Relaxed surfaces of Si4TeS3 (Pmn21)

Miller indices refer to the conventional cell with roughly a = 10.9 Å, b = 5.6 Å, c = 5.5 Å. A slab's termination, or an adsorbate's site, needn't be the most stable one. Unless it was free, the lattice is the bulk crystal's, which may come from another functional.

A (310) slab (24 S, 32 Si and 8 Te atoms), relaxed in r2SCAN+rVV10 with the first 23 atoms held:
64
Lattice="5.5481 0 0 0 20.1503 0 0 0 26.3305" pbc="T T F"
Si 5.531 19.194 11.013
Si 3.108 4.817 11.472
S 5.443 4.772 11.53
S 2.669 15.319 11.839
Si 0.334 15.354 11.775
S 5.319 0.963 12.27
Si 3.081 1.078 12.345
Si 0.307 11.348 12.473
S 2.545 11.462 12.548
Si 3.108 17.221 13.043
S 5.443 17.257 12.979
Si 0.334 7.608 13.346
S 2.669 7.653 13.288
Si 2.757 13.381 13.805
Te 2.693 3.501 13.933
Te 5.467 13.624 13.964
Si 5.531 3.744 14.092
Si 3.108 9.516 14.551
S 5.443 9.472 14.609
S 2.669 20.019 14.918
Si 0.334 20.054 14.854
S 5.319 5.663 15.349
Si 3.081 5.777 15.424
S 2.524 18.789 6.945
Te 3.443 14.746 7.06
Si 5.532 17.846 7.678
Te 4.177 4.122 7.834
Si 0.859 14.649 7.824
Si 3.311 17.054 8.151
Si 2.202 2.379 8.424
Si 3.2 0.062 8.454
Si 1.526 10.928 8.647
S 5.371 19.942 8.6
S 3.743 7.474 8.741
S 1.182 16.555 9.115
Si 2.481 5.751 9.166
S 3.712 10.936 9.2
S 1.024 13.035 9.472
Si 5.367 3.062 10.01
Si 3.623 8.967 10.339
S 3.015 2.636 10.575
Si 4.644 12.688 10.646
Te 0.738 9.059 10.827
Te 2.72 18.984 10.803
Si 0.425 15.518 16.033
S 5.455 1.841 16.085
S 2.647 15.457 16.097
Si 3.062 1.772 16.186
Si 0.332 12.07 16.429
S 2.705 12.034 16.45
Si 0.045 8.488 16.968
Si 2.822 18.856 17.011
Te 2.761 8.308 17.055
Te 5.491 18.515 17.262
S 2.643 4.726 17.594
Si 0.311 4.633 17.718
Si 3.064 14.004 17.747
S 5.476 13.952 17.65
S 5.455 10.432 18.14
S 2.625 0.651 18.201
Si 0.338 0.821 18.265
Si 3.176 10.68 18.353
S 5.429 6.483 18.822
Si 3.18 6.39 19.066

A (110) slab (18 S, 24 Si and 6 Te atoms), relaxed in r2SCAN+rVV10 with the first 24 atoms held:
48
Lattice="5.5481 0 0 0 12.3893 0 0 0 30.2042" pbc="T T F"
S 5.319 0.522 11.808
Si 3.081 0.584 11.93
Si 0.307 6.884 12.138
S 2.545 6.947 12.26
Si 3.108 4.263 13.031
S 5.443 4.195 13.059
Si 0.334 10.708 13.523
S 2.669 10.645 13.561
Si 2.757 7.987 14.304
Te 2.693 1.898 14.512
Te 5.467 8.118 14.563
Si 5.531 2.03 14.771
S 5.443 11.761 15.514
Si 3.108 11.698 15.552
Si 0.334 5.754 16.044
S 2.669 5.821 16.016
S 5.319 3.07 16.816
Si 3.081 3.132 16.938
Si 0.307 9.432 17.145
S 2.545 9.494 17.267
Si 3.108 6.811 18.038
S 5.443 6.743 18.067
Si 0.334 0.866 18.531
S 2.669 0.804 18.569
Si 0.762 4.57 7.138
S 2.805 5.072 7.219
Si 0.527 8.53 8.556
S 2.819 8.234 8.692
Si 2.933 6.002 9.249
Te 0.093 5.909 9.369
Te 2.688 11.802 9.421
Si 0.066 11.676 9.886
S 0.028 9.437 10.662
Si 3.082 9.42 10.669
Si 0.38 3.215 11.027
S 2.637 3.166 11.103
Si 2.523 10.167 19.401
Te 2.939 4.427 19.713
Te 5.443 10.666 19.748
Si 0.14 4.142 20.266
Si 2.306 8.046 20.408
S 5.472 1.861 20.508
Si 3.132 1.743 20.56
S 4.321 7.464 21.045
Si 5.118 9.306 22.219
Si 3.662 5.554 22.258
S 0.104 4.632 22.357
S 1.555 8.455 22.412

A (110) slab (18 S, 24 Si and 6 Te atoms), relaxed in r2SCAN+rVV10 with the first 24 atoms held:
48
Lattice="5.5481 0 0 0 12.3893 0 0 0 30.2042" pbc="T T F"
S 5.319 0.522 11.808
Si 3.081 0.584 11.93
Si 0.307 6.884 12.138
S 2.545 6.947 12.26
Si 3.108 4.263 13.031
S 5.443 4.195 13.059
Si 0.334 10.708 13.523
S 2.669 10.645 13.561
Si 2.757 7.987 14.304
Te 2.693 1.898 14.512
Te 5.467 8.118 14.563
Si 5.531 2.03 14.771
S 5.443 11.761 15.514
Si 3.108 11.698 15.552
Si 0.334 5.754 16.044
S 2.669 5.821 16.016
S 5.319 3.07 16.816
Si 3.081 3.132 16.938
Si 0.307 9.432 17.145
S 2.545 9.494 17.267
Si 3.108 6.811 18.038
S 5.443 6.743 18.067
Si 0.334 0.866 18.531
S 2.669 0.804 18.569
S 1.285 3.985 7.935
Si 5.111 9.745 8.408
Te 4.095 5.875 8.844
S 1.458 8.753 8.796
Si 4.978 3.428 8.959
Te 2.999 0.123 9.162
Si 1.012 5.543 9.441
Si 1.989 10.345 10.16
Si 5.275 11.327 10.235
S 4.119 9.523 10.734
Si 0.657 3.787 11.011
S 2.7 3.047 11.191
Si 2.528 10.246 19.362
Te 2.911 4.436 19.694
Te 5.445 10.675 19.733
Si 0.155 4.19 20.159
Si 2.365 8.125 20.365
S 5.48 1.897 20.469
Si 3.156 1.775 20.554
S 4.346 7.474 21.008
Si 3.677 5.54 22.225
Si 5.133 9.295 22.187
S 0.123 4.655 22.273
S 1.572 8.404 22.353

A (100) slab (12 S, 16 Si and 4 Te atoms), relaxed in r2SCAN+rVV10 with the first 20 atoms held:
32
Lattice="5.5481 0 0 0 5.6185 0 0 0 36.3071" pbc="T T F"
S 2.669 1.686 12.578
Si 3.108 3.938 12.614
Si 0.334 1.681 12.651
S 5.443 3.932 12.687
S 5.319 1.151 15.393
Si 3.081 1.288 15.393
Te 2.693 4.186 15.393
Si 5.531 4.476 15.393
Si 0.334 1.681 18.135
S 5.443 3.932 18.099
S 2.669 1.686 18.208
Si 3.108 3.938 18.172
Si 2.757 1.143 20.914
Te 5.467 1.433 20.914
Si 0.307 4.33 20.914
S 2.545 4.467 20.914
S 2.669 1.686 23.62
Si 0.334 1.681 23.693
Si 3.108 3.938 23.656
S 5.443 3.932 23.729
S 3.928 2.918 7.007
Si 4.532 4.951 7.221
S 2.935 0.117 8.65
Si 0.747 5.199 8.931
Si 3.323 2.37 9.095
Te 0.271 1.877 9.874
Te 3.045 3.742 26.433
Si 0.549 3.249 27.212
Si 3.521 0.419 27.376
S 0.161 5.501 27.657
Si 1.757 0.668 29.087
S 1.154 2.7 29.3

A (100) slab (12 S, 16 Si and 4 Te atoms), relaxed in r2SCAN+rVV10 with the first 20 atoms held:
32
Lattice="5.5481 0 0 0 5.6185 0 0 0 36.3071" pbc="T T F"
S 2.669 1.686 12.578
Si 3.108 3.938 12.614
Si 0.334 1.681 12.651
S 5.443 3.932 12.687
S 5.319 1.151 15.393
Si 3.081 1.288 15.393
Te 2.693 4.186 15.393
Si 5.531 4.476 15.393
Si 0.334 1.681 18.135
S 5.443 3.932 18.099
S 2.669 1.686 18.208
Si 3.108 3.938 18.172
Si 2.757 1.143 20.914
Te 5.467 1.433 20.914
Si 0.307 4.33 20.914
S 2.545 4.467 20.914
S 2.669 1.686 23.62
Si 0.334 1.681 23.693
Si 3.108 3.938 23.656
S 5.443 3.932 23.729
S 3.988 2.94 7.001
Si 4.609 4.966 7.223
S 2.962 0.162 8.566
Si 0.809 5.179 8.965
Si 3.375 2.386 9.084
Te 0.309 1.867 9.893
Te 3.083 3.751 26.414
Si 0.601 3.232 27.223
Si 3.583 0.44 27.342
S 0.188 5.456 27.741
Si 1.835 0.652 29.084
S 1.214 2.678 29.306
